Relaxed structures from a DFT study of interstitial H in amorphous In-Ga oxide (In:Ga = 3:1)

They can include metastable forms and reference structures, such as a clean host or a free molecule. Learned potentials proposed many of the starting structures, and made any amorphous part.

A periodic cell (Ga18In54O108), relaxed in r2SCAN:
180
Lattice="13.272 0 0 0 13.272 0 0 0 13.272" pbc="T T T"
O 5.844 2.401 0.119
O 5.168 12.917 0.212
O 11.423 2.52 0.274
O 8.665 4.624 0.273
O 3.796 5.207 0.315
O 1.184 6.64 0.301
O 8.982 9.711 0.331
O 3.236 2.291 0.432
O 3.558 10.393 0.699
In 12.119 0.456 0.814
O 5.932 7.33 0.785
Ga 7.445 6.138 1.047
In 9.403 11.607 1.037
O 11.37 5.448 1.121
In 6.918 0.814 1.194
In 12.883 3.786 1.237
In 12.628 7.216 1.247
Ga 12.557 10.465 1.216
O 6.272 10.444 1.331
In 9.654 2.873 1.419
In 4.757 3.705 1.448
O 0.389 9.058 1.585
O 1.661 4.052 1.691
Ga 9.193 8.561 1.743
O 13.215 12.104 1.686
O 0.202 1.693 1.809
O 6.497 4.747 1.921
In 4.931 8.912 1.935
In 4.235 12.061 1.915
In 2.4 5.985 2.038
O 10.934 10.579 2.122
O 10.825 7.798 2.191
In 2.186 1.929 2.279
O 10.66 1.144 2.471
O 8.421 6.889 2.541
O 7.959 2.062 2.61
Ga 10.246 5.997 2.635
O 3.167 7.914 2.571
O 5.787 0.053 2.844
O 8.443 12.288 2.768
O 2.753 13.215 2.849
O 9.425 4.356 2.93
O 3.988 2.707 3.111
O 12.124 3.796 3.137
O 0.525 6.634 3.105
O 8.335 9.389 3.249
In 6.92 11.022 3.382
O 3.911 5.357 3.478
O 4.81 10.733 3.508
In 7.514 3.971 3.578
In 1.391 8.626 3.62
In 0.894 12.47 3.569
O 5.891 8.027 3.708
In 9.044 0.624 3.895
In 12.118 1.884 3.858
O 1.922 10.631 3.889
In 11.105 10.429 4.13
Ga 7.683 7.862 4.176
In 5.184 1.372 4.336
In 12.962 5.111 4.415
O 10.899 6.116 4.446
O 0.728 1.221 4.454
Ga 3.644 3.949 4.693
In 4.388 7.013 4.701
O 12.483 11.935 4.76
O 6.017 3.325 4.853
O 1.661 4.3 4.913
O 12.936 9.182 4.95
In 3.518 11.41 5.068
O 10.682 0.993 5.179
O 7.897 6.106 5.156
O 7.512 1.028 5.287
O 10.168 9.028 5.283
O 2.514 7.675 5.436
O 9.827 11.691 5.426
O 3.44 2.307 5.6
O 9.116 3.602 5.643
Ga 9.6 5.359 5.564
O 7.146 11.024 5.675
O 4.703 13.088 5.729
O 12.332 3.341 5.883
In 11.58 7.724 5.962
O 7.765 8.551 6.019
In 1.142 2.534 6.091
O 1.623 11.863 6.14
O 3.934 5.169 6.219
O 13.092 6.27 6.212
Ga 8.922 10.147 6.181
Ga 0.27 10.527 6.157
Ga 11.303 12.627 6.155
In 1.91 5.807 6.494
O 4.135 10.083 6.49
In 6.692 12.899 6.534
In 7.301 2.934 6.597
O 5.393 7.428 6.594
In 10.525 2.353 6.837
Ga 7.058 6.593 6.839
In 6.059 9.463 6.845
O 10.399 6.044 7.098
O 12.136 11.207 7.215
In 2.938 8.697 7.391
O 11.512 0.591 7.544
In 3.966 1.403 7.451
O 6.598 4.79 7.456
O 6.044 1.548 7.602
O 1.045 9.578 7.628
O 1.061 4.17 7.696
In 12.322 4.904 7.721
O 1.78 1.417 7.781
Ga 4.774 4.746 7.861
O 11.41 8.481 7.976
O 9.338 10.357 8.016
In 1.652 12.579 8.026
O 8.71 2.274 8.099
O 1.941 6.971 8.216
O 7.824 7.118 8.427
O 3.883 3.268 8.468
O 11.147 3.451 8.512
O 7.098 12.534 8.512
O 3.654 12.808 8.498
Ga 11.201 10.319 8.564
O 5.977 10.139 8.819
In 0.162 8.108 8.922
In 9.918 7.107 8.952
In 1.95 3.218 9.329
O 4.832 5.861 9.333
O 12.303 6.314 9.328
O 3.694 8.639 9.371
In 7.208 1.325 9.45
In 5.239 12.041 9.545
In 11.761 0.407 9.556
In 8.64 11.514 9.637
O 0.477 12.543 9.694
In 9.563 3.594 9.802
O 10.855 11.748 9.826
In 6.85 6.035 10.028
O 0.103 2.05 10.095
In 3.019 6.739 10.08
O 12.393 9.614 10.099
Ga 5.245 9.123 10.191
O 7.584 3.199 10.407
O 8.99 5.67 10.361
O 8.468 0.075 10.575
O 5.574 0.559 10.611
O 9.852 8.508 10.645
O 1.98 4.942 10.677
O 10.521 1.641 10.789
O 1.071 7.581 10.828
O 6.379 7.933 11.01
In 1.383 0.681 11.134
O 2.755 2.281 11.099
O 11.196 4.569 11.2
In 13.193 5.816 11.237
O 7.581 10.574 11.176
O 4.779 10.707 11.27
In 13.059 11.278 11.295
Ga 11.432 8.825 11.536
In 12.09 2.763 11.59
In 8.148 8.71 11.894
O 1.604 10.29 11.908
O 2.928 12.849 11.894
O 6.214 5.337 11.982
O 3.697 7.57 11.986
Ga 9.309 0.571 12.093
O 12.997 13.261 12.144
In 4.364 1.165 12.213
O 11.828 7.21 12.342
Ga 3.207 11.103 12.307
In 7.287 3.533 12.407
O 0.271 4.058 12.495
In 10.087 5.794 12.464
In 2.36 3.913 12.595
Ga 4.969 6.491 12.739
In 1.839 8.382 12.68
O 11.983 10.159 12.724
In 6.401 11.361 12.715
O 8.569 1.934 13.104
O 10.521 12.848 13.087
O 8.668 7.179 13.219
O 7.906 12.685 13.266

A periodic cell (Ga18HIn54O108, charge +1), relaxed in r2SCAN:
181
Lattice="13.272 0 0 0 13.272 0 0 0 13.272" pbc="T T T"
O 5.825 2.469 0.066
O 7.9 12.674 0.159
O 5.194 12.985 0.198
O 11.449 2.501 0.259
O 8.675 4.64 0.27
O 3.795 5.221 0.298
O 1.19 6.612 0.293
O 8.894 9.726 0.331
O 3.236 2.28 0.415
In 12.152 0.458 0.816
O 5.909 7.378 0.78
O 3.502 10.481 0.798
Ga 7.429 6.186 1.038
In 9.455 11.613 0.982
In 6.897 0.926 1.119
O 11.364 5.418 1.096
In 12.906 3.772 1.237
In 12.627 7.185 1.226
Ga 12.566 10.423 1.283
In 9.668 2.926 1.394
O 6.234 10.504 1.383
In 4.751 3.737 1.451
O 0.411 9.014 1.594
O 1.688 4.02 1.686
Ga 9.207 8.579 1.727
O 13.177 12.088 1.76
O 0.218 1.672 1.867
O 6.489 4.792 1.906
In 4.324 12.135 1.921
In 2.408 5.963 2.018
In 4.925 8.931 1.974
O 10.816 7.767 2.135
O 10.893 10.493 2.058
In 2.226 1.883 2.26
O 10.629 1.197 2.453
O 8.401 6.93 2.539
O 7.917 2.121 2.58
Ga 10.243 6.001 2.615
O 3.163 7.897 2.603
H 2.251 10.55 2.648
O 9.413 4.377 2.935
O 5.965 13.266 2.864
O 8.805 12.096 3.027
O 2.753 13.157 2.952
O 4.046 2.642 3.084
O 12.097 3.811 3.113
O 0.511 6.557 3.085
O 8.385 9.423 3.282
In 6.939 11.09 3.397
O 3.913 5.316 3.47
O 4.791 10.77 3.52
In 7.495 4.057 3.585
O 1.933 10.569 3.572
O 5.889 8.055 3.731
In 1.35 8.455 3.701
In 0.771 12.513 3.678
In 8.994 0.744 3.853
In 12.065 1.922 3.879
In 10.459 10.824 4.012
Ga 7.685 7.889 4.182
In 5.283 1.387 4.34
In 12.936 5.079 4.435
O 10.876 6.162 4.436
O 0.617 1.182 4.54
Ga 3.633 3.923 4.705
In 4.4 6.979 4.704
O 12.27 11.856 4.734
O 6.013 3.379 4.859
O 1.649 4.275 4.927
In 3.544 11.509 5.032
O 7.876 6.127 5.149
O 13.135 9.056 5.083
O 10.62 1.016 5.172
O 7.454 1.071 5.248
O 10.256 9.256 5.343
O 2.53 7.647 5.446
O 3.429 2.285 5.58
Ga 9.59 5.401 5.568
O 9.096 3.645 5.652
O 7.096 11.014 5.678
O 4.753 13.116 5.721
O 9.638 11.832 5.77
O 12.307 3.357 5.859
In 11.574 7.79 5.897
O 1.55 11.82 5.889
O 7.786 8.557 6.045
In 1.116 2.516 6.121
O 3.918 5.17 6.221
O 13.074 6.273 6.196
Ga 0.143 10.502 6.167
Ga 11.263 12.664 6.206
O 4.075 10.085 6.397
Ga 8.915 10.122 6.352
In 1.89 5.801 6.5
In 6.763 12.906 6.544
In 7.281 2.969 6.613
O 5.393 7.44 6.586
In 10.507 2.391 6.827
Ga 7.058 6.617 6.85
In 6.005 9.481 6.803
O 10.386 6.127 7.082
O 12.158 11.296 7.29
In 3.942 1.348 7.424
In 2.901 8.745 7.384
O 11.567 0.675 7.519
O 6.584 4.813 7.478
O 6.034 1.545 7.593
O 1.76 1.303 7.738
O 1.03 4.166 7.704
In 12.3 4.967 7.723
O 1.108 9.819 7.734
Ga 4.754 4.731 7.863
O 11.479 8.543 7.943
In 1.62 12.403 7.932
O 8.698 2.276 8.092
O 1.874 7.037 8.19
O 9.324 10.253 8.175
O 3.855 3.237 8.428
O 7.83 7.129 8.435
O 3.622 12.697 8.401
O 11.122 3.51 8.488
O 7.119 12.541 8.531
Ga 11.205 10.352 8.611
O 5.919 10.152 8.791
In 0.155 8.182 8.93
In 9.933 7.151 8.957
In 1.945 3.221 9.319
O 4.798 5.848 9.335
O 12.265 6.372 9.33
O 3.677 8.643 9.353
In 11.823 0.428 9.516
In 7.19 1.34 9.451
In 5.213 12.04 9.531
In 8.651 11.568 9.692
O 0.498 12.52 9.671
In 9.554 3.634 9.788
O 10.838 11.823 9.821
In 6.835 6.052 10.01
O 0.103 2.045 10.074
In 2.993 6.757 10.06
O 12.37 9.66 10.128
Ga 5.217 9.142 10.189
O 7.577 3.222 10.39
O 8.987 5.693 10.368
O 5.506 0.587 10.54
O 8.378 0.098 10.68
O 1.961 4.955 10.654
O 9.863 8.51 10.672
O 10.534 1.655 10.753
O 1.051 7.597 10.818
O 6.357 7.949 10.993
In 1.41 0.661 11.067
O 2.745 2.294 11.082
O 11.2 4.572 11.189
In 13.177 5.821 11.214
O 7.569 10.594 11.189
O 4.78 10.711 11.311
In 13.086 11.296 11.332
In 12.108 2.773 11.577
Ga 11.433 8.845 11.57
In 8.128 8.711 11.873
O 1.616 10.287 11.942
O 2.941 12.851 11.888
O 6.218 5.383 11.979
O 3.677 7.592 11.973
Ga 9.397 0.67 12.052
O 13.055 -0.001 12.161
In 4.35 1.191 12.175
O 11.836 7.216 12.344
Ga 3.208 11.113 12.35
In 7.294 3.588 12.383
In 10.086 5.812 12.449
O 0.276 4.064 12.49
In 2.36 3.919 12.582
Ga 4.96 6.528 12.726
In 1.808 8.365 12.673
In 6.43 11.381 12.743
O 12.001 10.171 12.758
O 8.566 1.958 13.091
O 10.543 12.888 13.051
O 8.657 7.189 13.207

A periodic cell (Ga18HIn54O108, charge +1), relaxed in HSE06:
181
Lattice="13.272 0 0 0 13.272 0 0 0 13.272" pbc="T T T"
O 5.847 2.475 0.055
O 8.896 4.45 0.146
O 11.506 2.461 0.241
O 7.858 12.604 0.182
O 5.179 12.986 0.193
O 3.791 5.219 0.291
O 1.249 6.707 0.337
O 3.251 2.302 0.362
O 8.917 9.641 0.378
In 12.159 0.444 0.82
O 5.799 7.435 0.772
O 3.529 10.534 0.817
In 9.418 11.584 0.974
In 6.907 0.911 1.089
O 11.443 5.421 1.112
Ga 7.333 6.392 1.121
In 12.914 3.76 1.235
In 12.669 7.184 1.24
In 9.691 2.876 1.348
Ga 12.501 10.395 1.34
In 4.783 3.747 1.4
O 6.248 10.49 1.42
O 1.689 4.037 1.65
O 6.552 4.828 1.8
O 0.317 9.023 1.78
O 13.063 12.067 1.83
O 0.236 1.649 1.891
Ga 9.319 8.716 1.905
In 4.303 12.194 1.939
In 2.42 5.981 2.03
In 4.878 8.992 2.012
O 10.837 7.724 2.118
O 10.798 10.412 2.101
In 2.248 1.915 2.187
O 10.637 1.216 2.457
O 8.402 7.032 2.544
O 7.929 2.114 2.551
Ga 10.266 5.986 2.588
O 3.154 7.928 2.661
H 2.262 10.593 2.731
O 5.946 0.036 2.85
O 9.409 4.391 2.877
O 2.696 13.204 2.887
O 4.057 2.682 3.029
O 8.805 12.124 3.03
O 12.131 3.792 3.121
O 0.544 6.537 3.102
O 8.379 9.486 3.376
In 6.924 11.138 3.416
In 7.513 4.039 3.497
O 3.911 5.345 3.471
O 4.771 10.829 3.529
O 1.931 10.619 3.644
O 5.877 8.067 3.723
In 1.318 8.469 3.724
In 0.755 12.54 3.68
In 8.992 0.768 3.845
In 12.056 1.919 3.886
In 10.464 10.884 4.057
Ga 7.662 7.932 4.222
In 5.274 1.42 4.327
In 12.927 5.089 4.428
O 10.879 6.16 4.421
O 0.553 1.15 4.621
Ga 3.61 3.945 4.682
In 4.378 7.012 4.697
O 12.256 11.889 4.743
O 6.077 3.386 4.794
O 1.643 4.255 4.934
O 13.137 9.063 5.129
In 3.547 11.499 5.088
O 10.605 1.029 5.177
O 7.452 1.066 5.237
O 7.895 6.183 5.16
O 10.276 9.28 5.354
O 3.511 2.294 5.532
O 2.518 7.644 5.46
O 9.116 3.664 5.648
Ga 9.588 5.421 5.554
O 7.061 11.048 5.678
O 4.745 13.128 5.705
O 9.638 11.842 5.803
O 12.295 3.378 5.87
In 11.568 7.798 5.912
O 1.557 11.804 5.98
In 1.065 2.539 6.126
O 7.779 8.614 6.067
O 3.902 5.17 6.209
O 13.067 6.268 6.185
Ga 0.164 10.481 6.239
Ga 11.27 12.674 6.224
O 4.073 10.056 6.412
Ga 8.923 10.132 6.364
In 1.88 5.793 6.494
In 6.748 12.925 6.542
In 7.3 2.964 6.569
O 5.407 7.451 6.552
In 10.5 2.394 6.827
Ga 7.037 6.592 6.844
In 6.007 9.491 6.823
O 10.388 6.149 7.067
O 12.149 11.289 7.306
In 3.966 1.38 7.393
O 6.577 4.79 7.416
In 2.887 8.726 7.388
O 11.565 0.682 7.531
O 6.05 1.561 7.578
O 1.779 1.361 7.716
O 1.017 4.16 7.709
In 12.289 4.962 7.702
Ga 4.762 4.719 7.831
O 1.08 9.725 7.76
O 11.447 8.539 7.969
In 1.626 12.511 7.95
O 8.692 2.282 8.072
O 1.884 7.004 8.179
O 9.312 10.259 8.192
O 3.85 3.241 8.408
O 7.809 7.12 8.419
O 3.632 12.743 8.385
O 11.105 3.52 8.473
O 7.105 12.544 8.526
Ga 11.194 10.351 8.627
O 5.897 10.171 8.803
In 9.903 7.152 8.94
In 0.138 8.153 8.919
In 1.948 3.203 9.305
O 4.828 5.837 9.293
O 12.28 6.357 9.296
O 3.688 8.613 9.335
In 7.205 1.331 9.443
In 11.81 0.4 9.521
In 5.201 12.058 9.524
In 8.62 11.545 9.705
O 0.503 12.518 9.681
In 9.54 3.64 9.758
O 10.825 11.812 9.827
In 6.839 6.079 10.022
In 3.017 6.705 9.996
O 0.088 2.01 10.099
Ga 5.207 9.139 10.188
O 12.373 9.643 10.155
O 8.987 5.672 10.301
O 7.622 3.165 10.421
O 5.513 0.589 10.53
O 1.973 4.933 10.634
O 8.393 0.078 10.663
O 9.865 8.461 10.707
O 10.558 1.626 10.765
O 1.051 7.545 10.774
O 6.366 7.963 10.982
In 1.389 0.654 11.104
O 2.723 2.274 11.063
O 11.224 4.588 11.148
In 13.159 5.795 11.166
O 7.591 10.576 11.244
O 4.775 10.711 11.313
In 13.115 11.252 11.351
In 12.098 2.795 11.562
Ga 11.439 8.82 11.586
O 6.183 5.34 11.932
O 3.699 7.536 11.89
In 8.136 8.688 11.906
O 2.945 12.853 11.871
Ga 9.414 0.645 12.033
O 1.652 10.261 11.951
In 4.359 1.189 12.15
O 13.103 13.177 12.219
O 11.854 7.188 12.344
In 7.339 3.597 12.399
In 10.104 5.799 12.433
Ga 3.217 11.132 12.368
O 0.28 4.087 12.479
In 1.864 8.318 12.541
In 2.357 3.925 12.555
Ga 4.958 6.496 12.697
O 12.035 10.123 12.793
In 6.39 11.344 12.77
O 8.537 1.856 13.104
O 8.515 7.022 13.085
O 10.528 12.866 13.085

A periodic cell (Ga18In54O108), relaxed in HSE06:
180
Lattice="13.272 0 0 0 13.272 0 0 0 13.272" pbc="T T T"
O 7.899 12.691 0.012
O 5.851 2.401 0.095
O 5.167 12.904 0.186
O 11.437 2.519 0.266
O 8.652 4.64 0.258
O 3.789 5.195 0.313
O 1.203 6.731 0.339
O 8.999 9.718 0.339
O 3.249 2.299 0.405
O 3.602 10.444 0.721
In 12.127 0.453 0.822
O 5.916 7.306 0.788
Ga 7.439 6.128 1.049
O 11.388 5.458 1.125
In 9.383 11.615 1.062
In 6.917 0.828 1.183
In 12.873 3.798 1.226
In 12.636 7.24 1.276
O 6.305 10.407 1.331
Ga 12.527 10.481 1.262
In 9.668 2.844 1.404
In 4.753 3.687 1.418
O 1.649 4.084 1.617
Ga 9.18 8.545 1.736
O 13.19 12.117 1.735
O 0.206 1.713 1.791
O 0.297 9.082 1.752
O 6.486 4.718 1.911
In 4.928 8.924 1.926
In 4.243 12.114 1.927
In 2.392 6.008 2.045
In 2.181 1.94 2.213
O 10.804 7.78 2.169
O 10.909 10.611 2.163
O 10.681 1.142 2.478
O 8.409 6.87 2.537
O 8.004 2.025 2.587
Ga 10.239 5.987 2.63
O 3.17 7.943 2.589
O 5.709 0.198 2.792
O 8.389 12.289 2.778
O 2.727 13.249 2.817
O 9.426 4.335 2.895
O 3.914 2.778 3.096
O 12.157 3.792 3.141
O 0.536 6.624 3.115
O 8.344 9.357 3.252
In 6.942 10.954 3.398
In 7.529 3.907 3.528
O 3.863 5.404 3.505
O 4.839 10.804 3.505
In 1.385 8.65 3.641
In 0.904 12.477 3.587
O 5.881 8.056 3.704
In 9.07 0.597 3.898
In 12.117 1.891 3.863
O 1.945 10.657 3.923
Ga 7.67 7.85 4.183
In 11.147 10.416 4.157
In 5.068 1.409 4.319
In 12.947 5.125 4.414
O 10.892 6.108 4.44
O 0.692 1.204 4.488
Ga 3.563 3.983 4.686
In 4.367 7.056 4.689
O 6.068 3.257 4.809
O 12.519 11.909 4.803
O 1.625 4.295 4.932
O 12.95 9.177 4.995
In 3.539 11.399 5.095
O 10.709 0.985 5.181
O 7.91 6.123 5.165
O 10.196 9.031 5.302
O 7.639 1.01 5.351
O 2.504 7.679 5.449
O 9.854 11.677 5.418
O 3.442 2.322 5.592
Ga 9.601 5.369 5.572
O 9.142 3.613 5.655
O 7.143 11.037 5.677
O 4.706 13.099 5.708
O 12.324 3.343 5.901
In 11.58 7.725 5.991
O 7.769 8.584 5.999
In 1.107 2.535 6.103
O 3.899 5.155 6.229
O 13.079 6.261 6.215
Ga 8.93 10.151 6.176
Ga 0.27 10.532 6.195
O 1.652 11.829 6.208
Ga 11.313 12.623 6.163
In 1.895 5.811 6.502
O 4.15 10.032 6.465
In 6.693 12.912 6.512
In 7.324 2.899 6.561
O 5.408 7.418 6.553
In 10.519 2.341 6.842
Ga 7.029 6.539 6.822
In 6.074 9.449 6.848
O 10.4 6.065 7.102
O 12.127 11.201 7.24
In 3.972 1.415 7.444
O 6.58 4.746 7.394
In 2.923 8.703 7.397
O 11.497 0.583 7.56
O 6.044 1.552 7.584
O 1.03 9.544 7.649
O 1.054 4.164 7.709
In 12.317 4.892 7.717
O 1.783 1.429 7.773
Ga 4.773 4.712 7.841
O 11.393 8.473 8.012
O 9.322 10.357 8.017
O 8.707 2.287 8.1
In 1.664 12.614 8.055
O 1.947 6.969 8.21
O 7.794 7.103 8.393
O 3.873 3.254 8.475
O 11.125 3.464 8.505
O 7.093 12.546 8.497
O 3.669 12.82 8.476
Ga 11.183 10.316 8.576
O 5.959 10.159 8.803
In 9.869 7.129 8.935
In 0.153 8.095 8.925
In 1.946 3.209 9.334
O 4.855 5.838 9.302
O 12.339 6.289 9.319
In 7.215 1.329 9.436
O 3.72 8.61 9.355
In 5.244 12.062 9.535
In 11.752 0.367 9.562
In 8.623 11.528 9.629
O 0.479 12.538 9.712
In 9.545 3.627 9.779
O 10.82 11.735 9.819
In 6.841 6.076 10.033
In 3.047 6.703 10.035
O 0.088 2.033 10.125
O 12.409 9.615 10.123
Ga 5.253 9.14 10.18
O 8.967 5.693 10.325
O 7.611 3.177 10.417
O 8.45 0.076 10.582
O 5.561 0.584 10.579
O 1.998 4.934 10.674
O 9.866 8.498 10.659
O 10.546 1.591 10.799
O 1.085 7.551 10.796
O 6.415 7.969 10.985
O 2.724 2.275 11.108
In 1.361 0.682 11.165
O 11.126 4.556 11.197
In 13.186 5.813 11.21
O 7.593 10.587 11.188
O 4.794 10.72 11.261
In 13.128 11.24 11.323
Ga 11.447 8.82 11.548
In 12.06 2.781 11.575
O 3.726 7.524 11.939
In 8.17 8.731 11.897
O 1.668 10.266 11.917
O 2.928 12.853 11.876
O 6.209 5.33 11.959
Ga 9.319 0.57 12.087
In 4.366 1.158 12.19
O 13.041 13.183 12.196
O 11.841 7.194 12.333
Ga 3.247 11.125 12.327
In 7.295 3.535 12.396
O 0.244 4.093 12.466
In 10.087 5.807 12.479
In 2.338 3.919 12.591
In 1.891 8.342 12.577
Ga 4.967 6.456 12.747
In 6.414 11.354 12.734
O 12.045 10.126 12.75
O 8.582 1.943 13.09
O 10.507 12.858 13.126
O 8.664 7.189 13.218

A periodic cell (Ga18In54O108), relaxed in r2SCAN:
180
Lattice="13.272 0 0 0 13.272 0 0 0 13.272" pbc="T T T"
O 5.823 2.441 0.091
O 7.88 12.643 0.152
O 5.158 12.943 0.233
O 11.43 2.488 0.252
O 8.697 4.592 0.265
O 3.802 5.204 0.313
O 1.208 6.591 0.295
O 8.96 9.666 0.333
O 3.23 2.276 0.419
O 3.614 10.388 0.685
In 12.133 0.442 0.817
O 5.929 7.347 0.777
Ga 7.453 6.178 1.044
In 9.437 11.579 0.976
In 6.872 0.877 1.14
O 11.381 5.402 1.102
In 12.898 3.751 1.239
In 12.659 7.166 1.242
Ga 12.561 10.407 1.257
In 9.654 2.893 1.394
O 6.313 10.436 1.372
In 4.758 3.73 1.47
O 0.438 9.015 1.537
O 1.68 4.018 1.705
O 13.144 12.071 1.741
O 0.207 1.672 1.828
Ga 9.279 8.61 1.793
O 6.516 4.772 1.904
In 4.229 12.046 1.932
In 2.405 5.959 2.047
In 4.949 8.912 1.961
O 10.884 10.435 2.055
O 10.859 7.739 2.16
In 2.208 1.885 2.272
O 10.635 1.183 2.457
O 8.441 6.929 2.526
O 7.915 2.085 2.588
Ga 10.258 5.976 2.616
O 3.199 7.877 2.607
O 9.42 4.354 2.934
O 2.744 13.182 2.88
O 5.945 13.206 2.867
O 8.819 12.08 3.018
O 4.051 2.624 3.09
O 12.123 3.789 3.133
O 0.544 6.608 3.103
O 8.399 9.414 3.303
In 6.939 11.084 3.381
O 3.943 5.292 3.458
O 4.819 10.712 3.508
In 7.503 4.025 3.591
In 1.416 8.607 3.65
In 0.824 12.42 3.643
O 5.916 8.011 3.716
O 1.95 10.629 3.804
In 9.008 0.72 3.868
In 12.101 1.878 3.872
In 10.512 10.836 4.018
Ga 7.702 7.868 4.182
In 5.261 1.329 4.331
In 12.97 5.093 4.418
O 10.891 6.141 4.438
O 0.682 1.168 4.49
Ga 3.678 3.903 4.702
In 4.405 6.972 4.685
O 12.254 11.935 4.681
O 6.011 3.337 4.854
O 1.677 4.27 4.912
In 3.499 11.404 5.042
O 7.894 6.096 5.138
O 13.13 9.066 5.072
O 7.449 1.033 5.248
O 10.634 1.019 5.177
O 10.265 9.246 5.326
O 2.555 7.639 5.449
O 3.445 2.265 5.583
O 9.104 3.616 5.644
Ga 9.608 5.371 5.564
O 7.12 10.983 5.681
O 4.729 13.055 5.713
O 9.656 11.83 5.767
O 12.332 3.34 5.865
In 11.602 7.791 5.883
O 7.808 8.524 6.041
In 1.135 2.51 6.095
O 1.53 11.846 6.065
O 3.943 5.147 6.213
O 13.088 6.259 6.198
Ga 0.233 10.45 6.218
Ga 11.3 12.639 6.202
Ga 8.927 10.115 6.33
In 1.911 5.79 6.487
O 4.107 10.078 6.472
In 6.738 12.868 6.537
In 7.294 2.934 6.604
O 5.409 7.416 6.575
In 10.532 2.369 6.827
Ga 7.072 6.591 6.837
In 6.035 9.449 6.812
O 10.395 6.08 7.086
O 12.157 11.23 7.259
In 3.967 1.362 7.431
In 2.932 8.687 7.391
O 11.604 0.646 7.52
O 6.605 4.787 7.463
O 6.052 1.519 7.594
O 1.054 4.155 7.694
In 12.32 4.937 7.714
O 1.099 9.666 7.745
O 1.783 1.373 7.77
Ga 4.775 4.729 7.858
O 11.458 8.491 7.948
In 1.636 12.514 7.99
O 8.714 2.258 8.09
O 1.924 6.969 8.21
O 9.327 10.229 8.161
O 3.889 3.239 8.445
O 7.824 7.12 8.428
O 11.145 3.476 8.494
O 7.133 12.526 8.525
O 3.644 12.755 8.457
Ga 11.214 10.312 8.594
O 5.974 10.137 8.795
In 9.925 7.136 8.937
In 0.169 8.121 8.934
In 1.959 3.204 9.313
O 4.823 5.846 9.327
O 12.302 6.326 9.335
O 3.706 8.621 9.362
In 11.81 0.409 9.527
In 7.211 1.316 9.454
In 5.24 12.034 9.529
In 8.652 11.521 9.69
O 0.494 12.521 9.695
In 9.562 3.617 9.777
O 10.851 11.787 9.812
In 6.849 6.037 10.015
O 0.102 2.029 10.086
In 3.016 6.737 10.079
O 12.376 9.621 10.117
Ga 5.251 9.124 10.174
O 8.994 5.665 10.336
O 7.594 3.189 10.4
O 5.547 0.563 10.583
O 8.407 0.063 10.66
O 1.982 4.931 10.668
O 9.862 8.486 10.665
O 10.531 1.635 10.761
O 1.073 7.58 10.837
O 6.372 7.931 10.996
In 1.397 0.662 11.115
O 2.751 2.273 11.085
O 11.204 4.557 11.182
In 13.202 5.807 11.23
O 7.585 10.576 11.219
O 4.796 10.707 11.264
In 13.079 11.268 11.318
In 12.104 2.76 11.578
Ga 11.435 8.815 11.561
In 8.139 8.689 11.891
O 1.615 10.274 11.922
O 2.939 12.832 11.883
O 6.206 5.34 11.964
O 3.688 7.565 11.989
Ga 9.385 0.642 12.055
In 4.351 1.165 12.195
O 13.032 13.245 12.165
O 11.845 7.194 12.348
Ga 3.22 11.085 12.296
In 7.292 3.555 12.393
In 10.098 5.781 12.447
O 0.279 4.044 12.495
In 2.367 3.908 12.592
Ga 4.97 6.496 12.735
In 1.831 8.366 12.704
O 11.986 10.155 12.74
In 6.394 11.352 12.754
O 8.548 1.916 13.098
O 10.526 12.861 13.058
O 8.645 7.12 13.154
